Relaxed surfaces of SiLiCo2 (Fm-3m)

Miller indices refer to the conventional cell with roughly a = 5.5 Å. A slab's termination, or an adsorbate's site, needn't be the most stable one. Unless it was free, the lattice is the bulk crystal's, which may come from another functional.

A (110) slab (14 Co, 7 Li and 7 Si atoms), relaxed in r2SCAN:
28
Lattice="3.8244 0 0 0 5.4085 0 0 0 25.5332" pbc="T T F"
Li 0 2.704 6.146
Si 0 0 7.072
Co 1.912 1.318 7.149
Co 1.912 4.09 7.149
Co 0 1.388 8.907
Co 0 4.02 8.907
Li 1.912 0 9.013
Si 1.912 2.704 8.976
Si 0 0 10.831
Co 1.912 1.355 10.864
Li 0 2.704 10.858
Co 1.912 4.053 10.864
Li 1.912 0 12.767
Co 0 1.347 12.767
Si 1.912 2.704 12.767
Co 0 4.061 12.767
Si 0 0 14.703
Co 1.912 1.355 14.669
Li 0 2.704 14.675
Co 1.912 4.053 14.669
Li 1.912 0 16.521
Co 0 1.388 16.626
Si 1.912 2.704 16.557
Co 0 4.02 16.626
Co 1.912 1.318 18.385
Co 1.912 4.09 18.385
Si 0 0 18.461
Li 0 2.704 19.387

A (111) slab (10 Co, 5 Li and 5 Si atoms), relaxed in r2SCAN with the first 8 atoms held:
20
Lattice="3.8244 0 0 -1.9122 3.312 0 0 0 28.8924" pbc="T T F"
Si 0 2.208 11.714
Co 1.912 1.104 12.495
Li 0 0 13.275
Co 0 2.208 14.056
Si 1.912 1.104 14.837
Co 0 0 15.617
Li 0 2.208 16.398
Co 1.912 1.104 17.178
Li 0 2.208 6.635
Co 1.912 1.104 7.98
Si 0 0 8.612
Co 0 2.208 9.299
Li 1.912 1.104 10.216
Co 0 0 10.926
Si 0 0 17.969
Co 0 2.208 18.73
Li 1.912 1.104 19.503
Co 0 0 20.35
Si 0 2.208 21.033
Co 1.912 1.104 21.76

A (331) slab (36 Co, 18 Li and 18 Si atoms), relaxed in r2SCAN:
72
Lattice="3.8244 0 0 0 16.6702 0 0 0 25.2272" pbc="T T F"
Li 0 2.795 6.714
Li 0 13.782 7.348
Co 1.912 1.185 7.489
Li 1.912 5.545 7.477
Co 0 9.599 7.465
Si 1.912 8.339 7.738
Si 0 16.62 7.711
Co 0 7.069 8.092
Co 1.912 15.35 8.078
Co 0 4.425 8.705
Co 1.912 12.714 8.678
Si 1.912 3.064 8.874
Si 0 11.395 8.918
Co 0 1.797 9.133
Co 1.912 10.139 9.162
Li 1.912 0.434 9.593
Li 0 8.799 9.583
Co 1.912 7.423 9.832
Co 0 15.737 9.813
Si 0 6.169 10.183
Si 1.912 14.47 10.17
Co 1.912 4.848 10.374
Co 0 13.177 10.389
Li 0 3.502 10.789
Li 1.912 11.845 10.789
Co 1.912 2.211 11.049
Co 0 10.544 11.076
Si 0 0.874 11.337
Si 1.912 9.215 11.347
Co 0 7.904 11.713
Co 1.912 16.227 11.701
Li 1.912 6.565 12.007
Li 0 14.9 11.989
Co 0 5.268 12.309
Co 1.912 13.602 12.307
Si 1.912 3.948 12.614
Si 0 12.283 12.614
Co 0 2.628 12.918
Co 1.912 10.965 12.92
Li 1.912 1.331 13.22
Li 0 9.666 13.239
Co 1.912 8.34 13.526
Co 0 16.663 13.514
Si 0 7.022 13.891
Si 1.912 15.352 13.88
Co 1.912 5.685 14.179
Co 0 14.022 14.151
Li 0 4.394 14.438
Li 1.912 12.721 14.439
Co 0 11.39 14.838
Co 1.912 3.049 14.853
Si 0 1.727 15.045
Si 1.912 10.096 15.057
Co 1.912 0.474 15.395
Co 0 8.829 15.415
Li 1.912 7.463 15.634
Li 0 15.768 15.644
Co 0 6.1 16.094
Co 1.912 14.427 16.065
Si 0 13.171 16.309
Si 1.912 4.832 16.353
Co 0 3.471 16.522
Co 1.912 11.853 16.549
Co 0 0.828 17.135
Co 1.912 9.217 17.149
Si 0 7.947 17.516
Si 1.912 16.227 17.489
Li 1.912 2.352 17.75
Co 1.912 6.711 17.738
Co 0 14.968 17.762
Li 0 10.785 17.879
Li 0 5.101 18.513

A (210) slab (36 Co, 18 Li and 18 Si atoms), relaxed in r2SCAN:
72
Lattice="5.4085 0 0 0 12.0938 0 0 0 24.9444" pbc="T T F"
Li 2.704 3.832 6.584
Si 0 3.365 7.239
Li 2.704 11.536 7.238
Li 0 6.078 7.657
Co 1.432 1.751 7.756
Co 3.976 1.751 7.756
Co 1.494 8.114 7.848
Co 3.914 8.114 7.848
Si 2.704 6.144 8.301
Si 0 12.084 8.251
Co 1.378 4.272 8.773
Co 4.031 4.272 8.773
Co 1.261 10.226 8.876
Co 4.147 10.226 8.876
Li 0 2.417 9.5
Si 2.704 2.462 9.493
Si 0 8.447 9.561
Li 2.704 8.49 9.658
Co 1.394 0.563 9.987
Co 4.015 0.563 9.987
Co 1.316 6.636 10.024
Co 4.092 6.636 10.024
Si 0 4.822 10.625
Si 2.704 10.861 10.639
Li 2.704 4.85 10.655
Li 0 10.903 10.701
Co 1.354 3.027 11.269
Co 4.055 3.027 11.269
Co 1.34 9.076 11.343
Co 4.069 9.076 11.343
Si 0 1.172 11.788
Li 2.704 1.19 11.816
Li 0 7.241 11.876
Si 2.704 7.231 11.861
Co 1.343 5.442 12.472
Co 4.065 5.442 12.472
Co 1.367 11.489 12.472
Co 4.041 11.489 12.472
Li 0 3.644 13.068
Si 2.704 3.653 13.083
Li 2.704 9.694 13.128
Si 0 9.713 13.157
Co 1.34 1.808 13.602
Co 4.069 1.808 13.602
Co 1.354 7.857 13.675
Co 4.055 7.857 13.675
Li 0 12.075 14.244
Si 2.704 0.023 14.305
Li 2.704 6.034 14.29
Si 0 6.063 14.32
Co 1.316 4.248 14.92
Co 4.092 4.248 14.92
Co 1.394 10.321 14.958
Co 4.015 10.321 14.958
Li 2.704 2.394 15.287
Si 0 2.438 15.383
Li 0 8.468 15.444
Si 2.704 8.422 15.452
Co 1.261 0.658 16.068
Co 4.147 0.658 16.068
Co 1.378 6.612 16.171
Co 4.031 6.612 16.171
Si 2.704 4.74 16.643
Si 0 10.895 16.693
Co 1.494 2.771 17.097
Co 3.914 2.771 17.097
Co 1.432 9.134 17.189
Co 3.976 9.134 17.189
Li 0 4.807 17.287
Si 0 7.52 17.706
Li 2.704 11.442 17.707
Li 2.704 7.053 18.36

A (100) slab (12 Co, 6 Li and 6 Si atoms), relaxed in r2SCAN with the first 8 atoms held:
24
Lattice="3.8244 0 0 0 3.8244 0 0 0 28.9334" pbc="T T F"
Co 1.912 0 12.439
Co 0 1.912 12.439
Si 0 0 13.791
Li 1.912 1.912 13.791
Co 1.912 0 15.143
Co 0 1.912 15.143
Li 0 0 16.495
Si 1.912 1.912 16.495
Co 1.912 0 7.121
Co 0 1.912 7.121
Si 0 0 8.409
Li 1.912 1.912 8.409
Co 1.912 0 9.748
Co 0 1.912 9.748
Li 0 0 11.097
Si 1.912 1.912 11.101
Co 1.912 0 17.851
Co 0 1.912 17.851
Si 0 0 19.202
Li 1.912 1.912 19.169
Co 1.912 0 20.583
Co 0 1.912 20.583
Si 1.912 1.912 21.689
Li 0 0 22.325
